Relaxed point defects in Sr3Ti2O7 (I4/mmm)

Each is one defect in a periodic cell, named by the atoms that it adds and removes. Nearby atoms may have rearranged, and its site needn't be the most stable one. Unless it was free, the lattice is the bulk crystal's, which may come from another functional.

O in place of one Sr atom (O64Sr26Ti18, charge -3, atomic moments summing to 0.9 μB), loosely relaxed in r2SCAN:
108
Lattice="11.7069 0 0 0 11.7069 0 5.8534 5.8534 10.1716" pbc="T T T"
Sr 9.747 1.967 0.029
O 3.919 3.812 0.045
O 7.843 3.892 0.029
O 11.686 3.905 0.02
O 3.904 7.806 0.044
O 7.782 7.786 0.001
Sr 9.749 9.729 0
O 3.96 11.718 0.035
O 7.823 11.692 0.018
O 11.722 1.938 1.942
O 1.969 3.883 1.939
Ti 3.924 3.88 1.95
O 5.865 3.872 1.938
O 3.919 5.83 1.941
Ti 3.924 7.785 1.909
O 9.786 7.784 1.903
O 11.718 9.719 1.893
O 1.979 11.68 1.873
O 3.904 1.924 2.033
O 7.831 1.929 1.993
Ti 7.817 3.892 1.982
O 9.776 3.878 2.035
Ti 11.735 3.893 2.011
O 7.834 5.841 1.957
O 11.718 5.841 1.986
O 1.967 7.788 2.018
O 5.88 7.79 1.968
Ti 7.823 7.792 1.962
Ti 11.735 7.799 1.989
O 3.916 9.742 1.981
O 7.831 9.733 1.964
Ti 3.92 11.683 1.969
O 5.865 11.688 1.977
Ti 7.819 11.689 2.001
O 9.764 11.677 1.971
Ti 11.741 11.687 1.995
Sr 5.845 5.85 3.734
Sr 13.735 5.843 3.743
Sr 5.841 9.704 3.74
Sr 5.856 13.662 3.741
Sr 9.75 5.846 3.76
Sr 9.819 9.79 3.815
Sr 13.669 9.768 3.78
O 11.806 11.643 3.829
Sr 9.834 13.572 3.834
Sr 13.665 13.606 3.787
O 7.714 3.939 3.94
O 11.827 3.896 3.941
O 7.851 7.782 3.945
O 7.768 11.65 3.943
O 3.924 3.921 3.962
O 3.946 7.768 3.964
O 11.685 7.827 3.952
O 3.872 11.662 3.969
O 9.774 14.523 6.08
O 5.866 5.859 6.234
O 9.782 5.922 6.242
O 13.679 5.879 6.23
O 5.848 9.707 6.233
O 9.917 12.509 6.173
O 5.792 13.625 6.213
O 13.862 13.774 6.247
O 9.627 9.56 6.268
O 13.793 9.599 6.251
Sr 3.934 3.903 6.439
Sr 7.729 3.985 6.413
Sr 11.828 3.995 6.408
Sr 3.929 7.784 6.429
Sr 11.702 7.808 6.44
Sr 7.686 11.566 6.401
Sr 3.898 11.696 6.431
Sr 7.813 7.773 6.45
Ti 9.821 13.543 7.783
O 7.874 13.616 8.041
Ti 9.787 9.767 8.123
Ti 13.629 9.781 8.112
Ti 13.626 13.626 8.107
Ti 5.864 5.848 8.236
Ti 9.778 5.812 8.188
O 15.626 5.83 8.216
O 7.813 5.856 8.244
O 11.741 5.86 8.218
Ti 13.686 5.866 8.213
O 5.851 7.785 8.245
Ti 5.84 9.726 8.228
O 11.729 9.674 8.249
O 5.862 11.681 8.209
O 13.733 11.697 8.23
Ti 5.865 13.635 8.182
O 11.72 13.717 8.172
O 5.888 15.582 8.222
O 9.769 7.779 8.294
O 13.699 7.785 8.276
O 7.79 9.716 8.27
O 15.625 9.741 8.254
O 15.655 13.647 8.299
O 9.773 15.636 8.316
O 13.697 15.607 8.252
O 9.723 11.635 8.427
O 17.535 5.836 10.141
Sr 7.856 11.7 10.134
Sr 11.696 11.713 10.065
Sr 7.881 15.543 10.119
Sr 11.692 15.553 10.115
Sr 7.861 7.802 10.164
Sr 11.713 7.803 10.153
Sr 15.599 11.694 10.162
O 5.994 13.607 10.151

O in place of one Ti atom (O64Sr27Ti17, charge -2), loosely relaxed in r2SCAN:
108
Lattice="11.7069 0 0 0 11.7069 0 5.8534 5.8534 10.1716" pbc="T T T"
O 3.853 0.009 0.001
Sr 5.828 1.959 0
Sr 1.919 5.845 0.015
Sr 5.832 5.847 0.004
O 3.932 7.797 0.001
O 8.043 11.714 0.037
Sr 1.813 1.834 0.107
Sr 9.89 1.876 0.095
Sr 9.866 9.808 0.051
Sr 1.851 9.855 0.062
O 11.783 9.548 1.726
O 5.925 11.689 1.845
O 11.748 2.117 1.902
O 5.874 3.864 1.949
O 9.742 3.973 1.936
O 3.982 5.848 1.943
O 7.762 5.854 1.921
O 1.992 7.736 1.949
O 7.86 1.941 1.974
O 3.935 1.956 1.961
O 1.988 3.943 1.953
Ti 3.876 3.89 1.995
Ti 7.784 3.902 1.954
Ti 11.681 3.9 1.987
O 11.762 5.851 1.957
O 9.748 7.73 1.951
Ti 3.88 7.795 1.976
O 5.881 7.843 1.958
Ti 7.796 7.795 1.951
Ti 11.679 7.791 1.983
O 3.929 9.741 1.951
O 7.903 9.767 1.957
Ti 3.832 11.7 2.006
Ti 7.74 11.697 2.007
O 2.054 11.693 2.079
O 9.89 11.861 2.173
O 11.143 11.423 2.813
Sr 9.749 5.85 3.747
Sr 13.648 5.844 3.74
Sr 5.859 5.851 3.721
Sr 5.832 9.748 3.74
Sr 13.577 9.738 3.654
Sr 5.831 13.645 3.741
Sr 13.508 13.617 3.679
Sr 9.699 9.669 3.78
Sr 9.72 13.807 3.771
O 3.907 3.914 3.935
O 7.824 3.935 3.936
O 3.885 7.814 3.939
O 7.836 7.795 3.939
O 7.732 11.678 3.944
O 11.687 3.944 3.969
O 11.696 7.845 3.955
O 4.058 11.691 3.95
O 11.362 11.979 4.189
O 5.893 5.848 6.135
O 9.849 5.856 6.24
O 13.583 5.852 6.228
O 5.867 9.71 6.186
O 9.752 9.732 6.236
O 13.616 9.793 6.197
O 13.624 13.628 6.211
O 5.876 13.685 6.183
O 9.72 13.703 6.253
Sr 3.923 3.889 6.399
Sr 7.774 3.911 6.425
Sr 11.701 3.922 6.441
Sr 3.923 7.805 6.404
Sr 7.78 7.788 6.426
Sr 11.702 7.796 6.439
Sr 3.899 11.701 6.397
Sr 7.806 11.705 6.413
Sr 11.681 11.691 6.543
O 15.605 5.845 8.077
O 5.86 11.693 8.083
Ti 5.837 5.85 8.19
O 7.83 5.849 8.153
Ti 9.74 5.854 8.209
Ti 13.678 5.853 8.187
O 5.852 7.82 8.164
O 9.775 7.799 8.222
O 13.663 7.804 8.192
Ti 9.724 9.731 8.216
Ti 13.666 9.742 8.181
Ti 5.85 9.752 8.174
O 7.806 9.755 8.208
O 11.709 9.753 8.224
O 15.601 9.764 8.168
O 9.754 11.706 8.214
O 13.656 11.705 8.241
Ti 5.849 13.643 8.188
O 7.805 13.657 8.228
Ti 9.728 13.675 8.2
O 11.708 13.655 8.22
Ti 13.663 13.664 8.174
O 15.6 13.65 8.162
O 5.851 15.584 8.182
O 9.777 15.616 8.238
O 13.66 15.607 8.205
O 11.739 5.855 8.334
O 5.837 5.872 9.988
O 5.839 9.83 10.111
O 5.817 13.504 10.086
O 13.659 9.734 10.163
O 9.776 9.756 10.164
Sr 15.613 11.695 10.158
O 13.666 13.677 10.167
Sr 11.68 15.591 10.167

O in place of one Ti atom (O64Sr27Ti17, charge -4), loosely relaxed in r2SCAN:
108
Lattice="11.7069 0 0 0 11.7069 0 5.8534 5.8534 10.1716" pbc="T T T"
Sr 5.851 5.854 0.002
Sr 5.859 9.779 -0.001
Sr 1.822 1.82 0.1
Sr 9.874 1.828 0.093
Sr 1.823 9.877 0.097
Sr 9.885 9.882 0.103
O 7.755 1.978 1.905
O 11.678 2.084 1.899
O 5.843 3.915 1.898
Ti 7.781 3.924 1.917
O 9.727 3.948 1.904
O 3.92 5.845 1.89
O 7.787 5.862 1.9
O 11.696 5.855 1.862
O 1.975 7.747 1.911
Ti 3.929 7.774 1.92
O 5.86 7.781 1.888
O 11.735 9.623 1.902
O 3.954 9.729 1.909
O 2.082 11.675 1.899
O 5.85 11.714 1.866
O 9.62 11.73 1.899
O 3.913 1.965 1.974
O 1.962 3.929 1.964
Ti 3.869 3.865 2
Ti 11.695 3.882 1.987
Ti 7.838 7.836 2.006
O 9.738 7.786 1.974
Ti 11.717 7.824 1.992
O 7.77 9.741 1.962
Ti 3.88 11.691 1.991
Ti 7.822 11.714 1.989
Sr 5.854 5.846 3.692
Sr 13.644 5.835 3.714
Sr 9.77 5.861 3.714
Sr 13.756 9.652 3.664
Sr 5.868 9.765 3.711
Sr 10.037 10.029 3.68
Sr 13.381 13.37 3.684
Sr 5.841 13.645 3.712
Sr 9.656 13.754 3.668
O 7.788 3.917 3.904
O 3.952 3.964 3.917
O 11.659 3.97 3.936
O 7.735 7.748 3.919
O 11.753 7.728 3.939
O 3.924 7.783 3.904
O 3.975 11.658 3.939
O 7.733 11.753 3.938
O 12.226 11.183 4.391
O 11.195 12.215 4.363
O 5.854 5.853 6.113
O 9.771 5.843 6.174
O 13.637 5.86 6.174
O 5.842 9.774 6.173
O 9.756 9.772 6.208
O 5.862 13.636 6.172
O 13.641 13.663 6.207
O 13.78 9.628 6.25
O 9.647 13.762 6.256
Sr 3.889 3.893 6.376
Sr 7.785 3.922 6.387
Sr 11.699 3.9 6.397
Sr 3.915 7.786 6.391
Sr 7.817 7.817 6.38
Sr 11.709 7.813 6.397
Sr 3.891 11.704 6.398
Sr 7.806 11.712 6.399
Sr 11.693 11.726 6.62
O 11.704 5.85 8.15
O 15.593 5.847 8.115
Ti 5.85 5.854 8.15
O 7.816 5.862 8.119
O 5.86 7.818 8.114
O 15.604 13.65 8.149
O 5.845 15.595 8.115
Ti 9.746 5.86 8.177
Ti 13.662 5.859 8.178
O 9.766 7.807 8.151
O 13.652 7.785 8.236
Ti 9.725 9.735 8.192
O 11.716 9.741 8.204
Ti 13.682 9.731 8.167
Ti 5.848 9.751 8.177
O 7.805 9.762 8.158
O 15.625 9.758 8.235
O 5.854 11.707 8.152
O 9.734 11.715 8.223
O 13.675 11.693 8.203
Ti 5.845 13.667 8.177
O 7.783 13.658 8.229
Ti 9.714 13.696 8.183
O 11.693 13.68 8.224
Ti 13.677 13.687 8.193
O 9.754 15.626 8.229
O 13.651 15.605 8.159
O 5.851 5.853 9.955
O 9.768 5.898 10.102
O 9.739 9.726 10.137
O 5.897 9.767 10.103
O 13.644 9.767 10.149
O 17.512 13.645 10.101
O 13.687 13.67 10.135
O 13.641 17.514 10.103
Sr 11.697 7.782 10.167
Sr 7.776 11.698 10.168
Sr 15.629 11.715 10.167
O 9.747 13.661 10.151

O in place of one Ti atom (O64Sr27Ti17, charge -1, atomic moments summing to 0.9 μB), loosely relaxed in r2SCAN:
108
Lattice="11.7069 0 0 0 11.7069 0 5.8534 5.8534 10.1716" pbc="T T T"
Sr 9.84 1.92 0.035
Sr 1.933 5.849 0
Sr 9.838 9.782 0.03
O 3.846 11.703 0.004
O 8.036 11.704 0.045
Sr 1.814 1.849 0.096
Sr 1.813 9.853 0.094
O 5.912 11.703 1.844
O 3.924 1.956 1.949
O 11.697 2.105 1.943
O 1.977 3.935 1.946
O 9.743 3.986 1.941
O 7.749 5.85 1.936
O 11.746 5.857 1.944
O 9.743 7.715 1.943
O 1.975 7.772 1.944
O 11.687 9.609 1.934
O 3.93 9.745 1.949
O 7.907 1.93 1.955
Ti 3.882 3.894 1.978
O 5.871 3.852 1.956
Ti 7.797 3.911 1.955
Ti 11.689 3.911 1.984
O 3.958 5.851 1.952
Ti 3.886 7.805 1.975
O 5.871 7.847 1.95
Ti 7.798 7.791 1.954
Ti 11.692 7.786 1.983
O 7.906 9.772 1.955
Ti 3.812 11.702 2.004
Ti 7.698 11.703 1.983
O 2.041 11.698 2.086
O 9.982 11.714 2.191
O 11.296 11.683 2.578
Sr 5.858 5.858 3.732
Sr 13.608 9.726 3.687
Sr 13.607 13.675 3.685
Sr 9.763 5.85 3.761
Sr 13.639 5.845 3.75
Sr 9.719 9.622 3.767
Sr 5.834 9.741 3.754
Sr 5.835 13.66 3.753
Sr 9.718 13.789 3.766
O 3.891 3.894 3.931
O 7.832 3.898 3.93
O 3.883 7.811 3.931
O 7.832 7.807 3.929
O 4.046 11.705 3.946
O 7.775 11.699 3.918
O 11.699 3.938 3.966
O 11.702 7.774 3.962
O 11.405 11.704 4.007
O 5.885 5.846 6.151
O 13.592 5.857 6.24
O 9.76 9.746 6.233
O 5.865 9.757 6.212
O 13.624 9.787 6.209
O 13.619 13.618 6.209
O 5.865 13.657 6.211
O 9.766 13.658 6.232
O 9.815 5.853 6.255
Sr 3.912 3.898 6.404
Sr 7.781 3.923 6.421
Sr 11.698 3.925 6.436
Sr 3.924 7.804 6.403
Sr 7.773 7.775 6.42
Sr 11.694 7.785 6.436
Sr 3.907 11.707 6.405
Sr 7.807 11.707 6.401
Sr 11.677 11.698 6.514
O 15.599 5.852 8.095
Ti 5.826 5.852 8.203
O 7.818 5.851 8.175
Ti 9.723 5.85 8.224
Ti 13.667 5.852 8.184
O 5.851 7.825 8.175
O 9.766 7.801 8.225
O 13.661 7.805 8.209
Ti 9.725 9.738 8.205
Ti 13.657 9.748 8.181
Ti 5.85 9.754 8.18
O 7.807 9.758 8.208
O 11.708 9.756 8.221
O 15.603 9.762 8.189
O 5.859 11.708 8.17
O 9.755 11.704 8.213
O 13.654 11.705 8.23
Ti 5.851 13.656 8.177
O 7.807 13.656 8.208
Ti 9.724 13.671 8.201
O 11.708 13.65 8.22
Ti 13.657 13.664 8.179
O 15.604 13.654 8.19
O 5.852 15.589 8.172
O 9.769 15.606 8.224
O 13.66 15.606 8.21
O 11.733 5.853 8.333
O 5.816 5.856 10.006
O 5.849 9.796 10.135
O 5.852 13.622 10.138
Sr 11.669 7.827 10.157
O 13.655 9.745 10.168
O 9.774 9.765 10.169
Sr 11.688 11.704 10.168
Sr 15.617 11.704 10.156
O 9.773 13.644 10.167
O 13.658 13.663 10.167
Sr 11.668 15.583 10.157

O in place of one Ti atom (O64Sr27Ti17, charge -3, atomic moments summing to 0.9 μB), loosely relaxed in r2SCAN:
108
Lattice="11.7069 0 0 0 11.7069 0 5.8534 5.8534 10.1716" pbc="T T T"
Sr 5.851 5.852 0.003
Sr 1.816 1.817 0.1
Sr 9.88 1.824 0.102
Sr 1.82 9.883 0.103
Sr 9.886 9.888 0.1
O 7.753 1.982 1.91
O 5.838 3.921 1.904
Ti 7.775 3.927 1.924
O 9.72 3.948 1.91
O 3.919 5.84 1.903
O 7.783 5.864 1.905
O 11.703 5.851 1.865
O 1.98 7.755 1.912
Ti 3.928 7.774 1.927
O 5.862 7.784 1.902
O 3.948 9.722 1.913
O 5.851 11.706 1.866
O 3.913 1.958 1.957
O 11.678 2.069 1.957
O 1.957 3.915 1.958
Ti 3.871 3.869 1.984
Ti 11.686 3.873 1.992
Ti 7.833 7.832 1.98
O 9.744 7.79 1.955
Ti 11.723 7.828 1.992
O 11.729 9.633 1.958
O 7.787 9.745 1.954
O 2.068 11.68 1.958
Ti 3.873 11.685 1.993
Ti 7.828 11.722 1.99
O 9.633 11.732 1.955
Sr 5.854 5.847 3.7
Sr 13.629 5.841 3.714
Sr 9.779 5.864 3.711
Sr 13.772 9.637 3.672
Sr 5.866 9.777 3.712
Sr 9.895 9.901 3.671
Sr 13.51 13.508 3.672
Sr 5.837 13.637 3.714
Sr 9.638 13.77 3.672
O 3.912 3.919 3.918
O 7.793 3.913 3.909
O 11.673 3.982 3.946
O 11.733 7.723 3.946
O 3.915 7.789 3.91
O 7.787 7.788 3.915
O 3.985 11.674 3.947
O 7.718 11.739 3.945
O 11.234 12.172 4.24
O 12.175 11.231 4.253
O 5.853 5.855 6.105
O 9.769 5.847 6.181
O 13.638 5.857 6.182
O 13.697 9.708 6.223
O 5.842 9.774 6.182
O 9.781 9.779 6.201
O 5.858 13.634 6.182
O 13.63 13.637 6.198
O 9.712 13.694 6.223
Sr 3.903 3.9 6.377
Sr 7.784 3.92 6.387
Sr 11.695 3.899 6.398
Sr 3.914 7.791 6.387
Sr 7.808 7.813 6.379
Sr 11.712 7.808 6.398
Sr 3.892 11.702 6.397
Sr 7.811 11.711 6.397
Sr 11.702 11.714 6.635
Ti 5.853 5.855 8.148
O 7.817 5.858 8.114
O 15.595 5.85 8.114
O 5.856 7.818 8.114
O 5.849 15.596 8.115
Ti 9.746 5.858 8.173
O 11.706 5.854 8.185
Ti 13.666 5.858 8.171
O 9.76 7.808 8.159
O 13.659 7.8 8.206
Ti 5.852 9.749 8.172
Ti 9.725 9.732 8.197
O 11.711 9.748 8.219
Ti 13.683 9.732 8.185
O 7.806 9.761 8.16
O 15.615 9.757 8.204
O 5.853 11.707 8.183
O 9.747 11.712 8.225
O 13.664 11.701 8.218
Ti 5.85 13.67 8.172
O 7.798 13.659 8.2
Ti 9.724 13.689 8.191
O 11.7 13.666 8.223
Ti 13.681 13.687 8.192
O 15.605 13.653 8.157
O 9.755 15.615 8.2
O 13.651 15.606 8.156
O 5.852 5.852 9.956
O 13.672 5.828 10.111
O 9.735 5.874 10.112
O 5.876 9.737 10.112
O 9.73 9.73 10.142
O 13.649 9.763 10.145
O 5.83 13.674 10.111
O 9.757 13.654 10.145
O 13.681 13.68 10.139
Sr 11.695 7.772 10.167
Sr 7.768 11.697 10.168
Sr 15.636 11.715 10.167
Sr 11.712 15.64 10.168

Sr in place of one O atom (O62Sr28Ti18, charge +4), loosely relaxed in r2SCAN:
108
Lattice="11.7069 0 0 0 11.7069 0 5.8534 5.8534 10.1716" pbc="T T T"
O 3.867 0 -0.001
O 8.32 0 0
Sr 10.724 0.003 -0.001
O 3.914 3.878 0
O 7.734 4.045 0.001
O 11.657 3.968 -0.001
Sr 1.948 5.852 0
Sr 5.832 5.853 0
Sr 9.714 5.853 0
O 7.734 7.661 -0.001
O 11.656 7.739 0.001
O 3.914 7.829 0
Sr 9.501 9.224 0.004
Sr 2.057 9.688 0
Sr 5.842 9.709 0
O 11.65 1.801 1.735
O 11.648 9.908 1.735
O 5.908 11.707 1.803
O 7.807 1.964 1.894
O 1.926 3.851 1.92
O 3.846 5.854 1.92
O 1.926 7.855 1.919
O 7.808 9.743 1.894
O 1.928 11.706 1.894
O 3.917 1.95 1.952
Ti 3.885 3.901 1.977
O 5.828 3.908 1.993
Ti 11.708 3.908 1.977
O 9.737 3.955 1.961
O 11.741 5.854 2.032
O 9.737 7.747 1.962
Ti 3.885 7.802 1.977
O 5.828 7.797 1.992
Ti 7.741 7.769 2.049
Ti 11.708 7.796 1.979
O 3.918 9.757 1.953
Ti 3.963 11.705 1.954
Ti 7.862 11.705 2
Ti 7.74 3.934 2.051
O 7.761 5.852 2.081
O 9.834 11.707 2.263
Ti 11.835 11.706 2.427
Sr 5.757 5.852 3.673
Sr 9.756 5.851 3.763
Sr 13.672 5.853 3.756
Sr 9.703 9.667 3.755
Sr 13.766 9.689 3.775
Sr 5.857 9.77 3.754
Sr 5.854 13.641 3.756
Sr 9.703 13.745 3.757
Sr 13.766 13.724 3.775
O 7.82 3.821 3.948
O 11.702 3.759 3.892
O 3.844 3.931 3.933
O 3.845 7.775 3.933
O 7.82 7.885 3.947
O 11.703 7.949 3.893
O 3.966 11.707 3.903
O 7.704 11.706 3.918
O 12.001 11.705 4.168
O 6.148 5.855 6.003
O 13.676 9.676 6.225
O 9.7 9.787 6.238
O 9.7 13.628 6.238
O 13.675 13.74 6.223
O 9.819 5.854 6.266
O 13.56 5.854 6.253
O 5.85 9.612 6.278
O 5.852 13.801 6.279
Sr 3.851 3.814 6.414
Sr 7.914 3.834 6.398
Sr 11.711 3.921 6.413
Sr 11.711 7.789 6.416
Sr 3.85 7.894 6.415
Sr 7.914 7.875 6.398
Sr 3.905 11.709 6.406
Sr 7.821 11.707 6.416
Sr 11.613 11.707 6.497
Ti 5.984 5.854 7.744
O 15.687 5.854 7.908
Ti 13.596 9.79 8.123
O 5.891 11.706 8.14
O 13.619 11.707 8.09
Ti 13.596 13.625 8.121
Ti 9.816 5.855 8.216
Ti 13.714 5.855 8.173
O 9.775 7.803 8.217
Ti 5.857 9.763 8.193
Ti 9.739 9.758 8.195
O 11.683 9.764 8.179
O 15.593 9.813 8.21
O 15.592 13.604 8.209
Ti 5.856 13.651 8.194
Ti 9.74 13.659 8.195
O 11.683 13.652 8.177
O 9.775 15.611 8.217
O 7.782 5.853 8.273
O 13.663 7.818 8.277
O 7.781 9.706 8.251
O 9.702 11.708 8.252
O 7.781 13.71 8.253
O 13.663 15.596 8.276
O 11.76 5.854 8.368
O 5.797 7.652 8.436
O 5.796 15.761 8.437
Sr 7.909 7.873 10.168
Sr 11.694 7.851 10.17
Sr 15.355 8.332 10.169

Sr in place of one Ti atom (O63Sr28Ti17, charge -2), loosely relaxed in r2SCAN:
108
Lattice="11.7069 0 0 0 11.7069 0 5.8534 5.8534 10.1716" pbc="T T T"
Sr 9.738 1.942 0.003
Sr 1.967 1.968 0.01
Sr 1.937 5.868 0.003
Sr 9.765 5.869 0.008
O 11.709 8.011 0.043
O 2.189 11.617 1.622
O 11.653 2.166 1.661
O 11.693 5.861 1.816
O 5.848 3.897 1.896
O 3.907 5.834 1.936
O 1.977 7.786 1.948
Ti 3.918 7.793 1.944
O 9.723 7.802 1.95
O 7.656 9.708 1.928
O 9.534 11.521 1.875
O 3.913 1.958 1.973
O 7.806 1.955 1.957
O 1.961 3.929 1.972
Ti 3.905 3.906 1.98
Ti 7.813 3.917 1.985
Ti 11.709 3.941 1.992
O 9.726 3.959 1.967
O 7.78 5.839 1.955
O 5.843 7.707 1.969
Ti 7.778 7.801 1.957
Ti 11.705 7.784 2.039
O 4.004 9.718 1.951
Ti 3.935 11.723 2.013
O 5.839 11.725 1.983
Ti 7.754 11.734 1.997
Sr 11.742 11.678 2.164
O 11.713 9.487 2.64
Sr 5.846 5.845 3.736
Sr 13.667 5.845 3.743
Sr 9.75 5.853 3.747
Sr 5.853 9.729 3.746
Sr 9.562 9.708 3.771
Sr 13.836 9.666 3.794
Sr 5.863 13.686 3.751
Sr 9.769 13.706 3.789
Sr 13.663 13.731 3.819
O 3.951 3.898 3.938
O 7.745 3.88 3.937
O 11.703 3.926 3.924
O 3.836 11.681 3.947
O 11.715 7.359 4.023
O 3.898 7.804 3.953
O 7.792 7.82 3.953
O 7.755 11.684 3.967
O 11.729 12.359 4.359
O 9.682 5.807 6.199
O 13.717 5.791 6.201
O 5.87 5.93 6.169
O 13.637 9.731 6.226
O 5.836 9.765 6.215
O 9.788 9.759 6.22
O 5.836 13.573 6.213
O 9.618 13.728 6.255
O 13.803 13.754 6.265
Sr 3.911 3.936 6.41
Sr 7.812 3.95 6.404
Sr 11.703 3.914 6.402
Sr 3.947 7.777 6.434
Sr 7.772 7.767 6.439
Sr 11.703 7.791 6.395
Sr 3.931 11.719 6.436
Sr 7.761 11.718 6.436
Sr 11.706 11.668 6.51
O 11.718 5.854 8.044
O 5.872 15.586 8.006
O 11.706 13.662 8.145
Ti 5.856 5.842 8.213
O 7.823 5.862 8.25
Ti 9.772 5.864 8.195
Ti 13.654 5.858 8.168
O 15.589 5.862 8.175
O 9.753 7.812 8.172
O 13.662 7.805 8.182
Ti 9.75 9.749 8.171
Ti 13.666 9.745 8.182
O 15.605 9.749 8.197
Ti 5.854 9.77 8.22
O 7.808 9.757 8.173
O 5.848 11.742 8.222
O 9.748 11.71 8.215
O 13.674 11.707 8.192
Ti 5.848 13.693 8.189
Ti 9.74 13.666 8.159
Ti 13.668 13.669 8.172
O 9.759 15.605 8.243
O 5.855 7.804 8.273
O 11.706 9.742 8.268
O 7.795 13.653 8.269
O 15.617 13.668 8.289
O 13.649 15.607 8.269
O 5.778 17.275 9.996
O 9.973 5.888 10.083
O 13.54 5.891 10.121
O 5.867 9.882 10.091
Sr 7.847 15.601 10.123
Sr 11.715 7.811 10.162
O 9.708 9.731 10.159
O 13.692 9.745 10.159
Sr 11.706 11.698 10.169
O 9.786 13.646 10.169
O 13.616 13.617 10.17
Sr 11.705 15.635 10.167
Sr 15.538 15.619 10.158

Sr in place of one Ti atom (O63Sr28Ti17, charge -1, atomic moments summing to 0.9 μB), loosely relaxed in r2SCAN:
108
Lattice="11.7069 0 0 0 11.7069 0 5.8534 5.8534 10.1716" pbc="T T T"
Sr 1.943 1.913 0.029
Sr 9.767 1.919 0.019
O 11.704 8.187 0.104
O 11.684 2.089 1.807
O 11.705 5.912 1.81
O 9.522 11.436 1.847
O 2.181 11.501 1.775
O 5.851 3.875 1.905
O 9.744 3.959 1.949
O 3.882 5.834 1.918
O 7.808 5.835 1.924
O 5.846 7.656 1.94
O 1.972 7.846 1.94
Ti 3.934 7.803 1.917
Ti 7.766 7.81 1.92
O 9.726 7.846 1.941
Ti 11.706 7.766 1.917
O 4.083 9.712 1.937
O 7.595 9.704 1.932
O 5.852 11.776 1.915
O 7.853 1.949 1.96
O 3.868 1.951 1.966
O 1.954 3.941 1.951
Ti 3.898 3.907 1.978
Ti 7.81 3.916 1.978
Ti 11.706 3.893 1.96
Ti 3.952 11.727 2.009
Ti 7.755 11.735 2.001
Sr 11.712 11.503 2.203
O 11.704 9.328 3.053
Sr 13.695 5.846 3.715
Sr 5.853 5.853 3.729
Sr 9.714 5.855 3.715
Sr 5.858 13.683 3.747
Sr 2.25 9.684 3.81
Sr 5.846 9.726 3.752
Sr 9.45 9.693 3.807
Sr 9.788 13.714 3.785
Sr 13.628 13.722 3.789
O 3.938 3.911 3.927
O 7.765 3.902 3.926
O 11.7 4.002 3.911
O 3.921 7.788 3.939
O 7.773 7.798 3.941
O 11.708 7.44 4.036
O 3.943 11.687 3.954
O 7.727 11.685 3.959
O 11.716 12.353 4.344
O 9.718 5.823 6.184
O 13.688 5.821 6.185
O 5.857 5.94 6.163
O 13.671 9.749 6.234
O 5.849 9.799 6.245
O 9.741 9.759 6.236
O 5.845 13.568 6.227
O 9.587 13.721 6.25
O 13.827 13.727 6.253
Sr 11.708 3.941 6.388
Sr 3.89 3.959 6.39
Sr 7.817 3.963 6.391
Sr 3.946 7.777 6.431
Sr 7.762 7.769 6.436
Sr 11.704 7.827 6.444
Sr 3.927 11.712 6.442
Sr 7.775 11.716 6.442
Sr 11.702 11.654 6.493
O 5.856 15.601 8.002
O 11.709 5.872 8.079
Ti 5.849 13.706 8.134
Ti 9.746 13.667 8.139
O 11.704 13.661 8.116
Ti 13.66 13.668 8.142
Ti 5.853 5.844 8.202
O 7.821 5.858 8.198
Ti 9.767 5.871 8.177
Ti 13.649 5.87 8.17
O 15.59 5.859 8.172
O 9.743 7.811 8.173
O 13.671 7.808 8.176
Ti 9.74 9.747 8.186
O 11.706 9.731 8.243
Ti 13.67 9.746 8.186
Ti 5.852 9.768 8.225
O 7.801 9.767 8.211
O 15.61 9.763 8.219
O 9.747 11.711 8.217
O 13.667 11.709 8.205
O 9.765 15.61 8.219
O 13.645 15.61 8.229
O 5.854 7.813 8.254
O 5.851 11.756 8.293
O 7.781 13.663 8.288
O 15.626 13.666 8.293
O 5.825 17.351 10.006
O 9.879 5.885 10.09
O 13.562 5.888 10.102
O 5.853 9.83 10.133
Sr 7.912 15.627 10.089
Sr 11.705 15.646 10.148
Sr 15.495 15.632 10.096
Sr 11.708 7.808 10.158
O 9.728 9.728 10.159
O 13.68 9.733 10.157
Sr 7.831 11.687 10.153
Sr 11.706 11.692 10.156
Sr 15.578 11.694 10.156
O 13.612 13.641 10.153
O 9.792 13.653 10.152
